Relaxed structures: Pm-3m KMgF3(100) on P-4m2 AlInP2(001) [zincblende (100)]

2 cells of KMgF3(100) on 2 of AlInP2(001), with [01-1] along [110]; the film is strained by +1.3% and +1.3% in the plane and −0.5% along its normal. The learned potential PET-MAD placed the film on the substrate, for up to three pairs of terminations. DFT then relaxed up to 6 Å on each side of the interface, with the rest of the substrate held and the rest of the film rigid, and the same atoms of each slab alone.

The strained slab of Pm-3m KMgF3(100) alone (30 F, 10 K and 10 Mg atoms), relaxed in r2SCAN+rVV10:
50
Lattice="3.9996 3.9996 0 -3.9996 3.9996 0 0 0 32" pbc="T T F"
F 0 3.98 7.109
F -2.002 5.98 7.107
F 1.998 5.98 7.107
F 0 7.98 7.109
Mg -1.999 3.98 7.215
Mg 2 3.98 7.215
K 0.002 1.98 9.083
F -1.999 3.98 9.143
F 2.001 3.98 9.143
K 0.002 5.979 9.083
Mg -1.997 3.98 11.111
F 0.002 3.98 11.102
Mg 2.003 3.98 11.111
F -1.998 5.98 11.104
F 2.001 5.98 11.104
F 0.002 7.979 11.102
K 0.004 1.98 13.078
F -1.996 3.98 13.078
F 2.003 3.98 13.078
K 0.004 5.979 13.078
Mg -1.996 3.98 15.044
F 0.004 3.98 15.044
Mg 2.003 3.98 15.044
F -1.996 5.979 15.044
F 2.003 5.979 15.044
F 0.004 7.979 15.044
K 0.004 1.98 17.009
F -1.996 3.98 17.009
F 2.003 3.98 17.009
K 0.004 5.979 17.009
Mg -1.996 3.98 18.975
F 0.004 3.98 18.975
Mg 2.003 3.98 18.975
F -1.996 5.979 18.975
F 2.003 5.979 18.975
F 0.004 7.979 18.975
K 0.001 1.976 20.933
F -1.997 3.98 20.948
F 2.002 3.98 20.948
K 0.001 5.976 20.933
Mg -1.999 3.979 22.928
F 0.002 3.979 22.911
Mg 2.001 3.979 22.928
F -1.997 5.979 22.911
F 2.003 5.979 22.911
F 0.002 7.979 22.911
K 0.003 1.979 24.803
K 0.003 5.978 24.803
F -1.999 3.98 24.893
F 2.001 3.98 24.893

The interface (8 Al, 30 F, 8 In, 10 K, 10 Mg and 16 P atoms), relaxed in r2SCAN+rVV10:
82
Lattice="3.9996 3.9996 0 -3.9996 3.9996 0 0 0 56" pbc="T T F"
In -0.004 0.006 7.589
P -0.002 2.36 7.891
P -0.002 5.654 7.891
Al 1.997 5.999 9.25
Al 1.999 2.001 9.252
P -2.015 4.001 10.57
P 2.019 3.999 10.571
In 0 0 12.115
In 0 4 12.115
P 0 2 13.664
P 0 5.999 13.664
Al -2 2 14.959
Al 2 2 14.959
P -2 4 16.253
P 2 4 16.253
In 0 0 17.803
In 0 4 17.803
P 0 2 19.352
P 0 5.999 19.352
Al -2 2 20.646
Al 2 2 20.646
P -2 4 21.941
P 2 4 21.941
In 0 3.994 23.478
In 0 7.997 23.497
P 0.002 2.011 25.036
P 0.002 5.98 25.032
Al -1.995 5.992 26.336
Al 1.999 5.992 26.336
P -2.333 3.993 27.699
P 2.337 3.993 27.699
In 0.003 3.978 28.223
F 0.006 3.926 30.563
K -1.999 5.928 30.689
K 2.013 5.926 30.689
F 0.007 7.909 30.721
F 0.007 1.94 32.627
F -1.974 3.921 32.637
Mg 0.007 3.922 32.63
F 1.989 3.921 32.637
F 0.007 5.901 32.635
Mg 0.007 7.919 32.617
F 0.008 3.918 34.605
K -1.992 5.919 34.601
K 2.008 5.92 34.601
F 0.008 7.921 34.596
F 0.008 1.92 36.572
F -1.992 3.919 36.572
Mg 0.008 3.919 36.572
F 2.007 3.919 36.572
F 0.008 5.919 36.572
Mg 0.008 7.919 36.572
F 0.008 3.919 38.537
K -1.992 5.919 38.537
K 2.007 5.919 38.537
F 0.008 7.919 38.537
F 0.008 1.92 40.503
F -1.992 3.919 40.503
Mg 0.008 3.919 40.503
F 2.007 3.919 40.503
F 0.008 5.919 40.503
Mg 0.008 7.919 40.503
F 0.008 3.919 42.469
K -1.992 5.919 42.469
K 2.007 5.919 42.469
F 0.008 7.919 42.469
F 0.005 1.92 44.444
F -1.994 3.92 44.445
Mg 0.008 3.921 44.435
F 2.006 3.92 44.445
F 0.005 5.92 44.444
Mg 0.008 7.921 44.435
F 0.005 3.92 46.405
F 0.005 7.919 46.405
K -1.995 5.919 46.465
K 2.005 5.919 46.465
Mg 0.005 3.919 48.333
Mg 0.005 7.918 48.333
F 0.001 1.919 48.444
F -1.995 3.92 48.441
F 2.005 3.92 48.441
F 0.001 5.918 48.444

The strained slab of Pm-3m KMgF3(100) alone (30 F, 10 K and 10 Mg atoms), relaxed in r2SCAN+rVV10:
50
Lattice="3.9996 3.9996 0 -3.9996 3.9996 0 0 0 32" pbc="T T F"
F 0.01 3.913 7.106
F 0.01 7.913 7.106
K -1.989 5.912 7.196
K 2.01 5.912 7.196
F 0.01 1.913 9.091
F -1.99 3.913 9.091
Mg 0.01 3.913 9.065
F 2.01 3.913 9.091
F 0.01 5.913 9.091
Mg 0.01 7.913 9.065
F 0.011 3.913 11.05
K -1.988 5.912 11.064
K 2.011 5.912 11.064
F 0.011 7.913 11.05
F 0.012 1.914 13.024
F -1.988 3.913 13.024
Mg 0.012 3.913 13.024
F 2.012 3.913 13.024
F 0.012 5.913 13.024
Mg 0.012 7.913 13.024
F 0.012 3.913 14.989
K -1.988 5.913 14.989
K 2.012 5.913 14.989
F 0.012 7.913 14.989
F 0.012 1.914 16.955
F -1.988 3.913 16.955
Mg 0.012 3.913 16.955
F 2.012 3.913 16.955
F 0.012 5.913 16.955
Mg 0.012 7.913 16.955
F 0.012 3.913 18.921
K -1.988 5.913 18.921
K 2.012 5.913 18.921
F 0.012 7.913 18.921
F 0.009 1.914 20.895
F -1.989 3.914 20.897
Mg 0.012 3.915 20.887
F 2.01 3.914 20.897
F 0.009 5.914 20.895
Mg 0.012 7.915 20.887
F 0.009 3.914 22.857
K -1.991 5.913 22.917
K 2.009 5.913 22.917
F 0.009 7.913 22.857
Mg 0.009 3.913 24.785
Mg 0.009 7.912 24.785
F 0.005 1.913 24.896
F -1.991 3.914 24.893
F 2.009 3.914 24.893
F 0.005 5.912 24.896
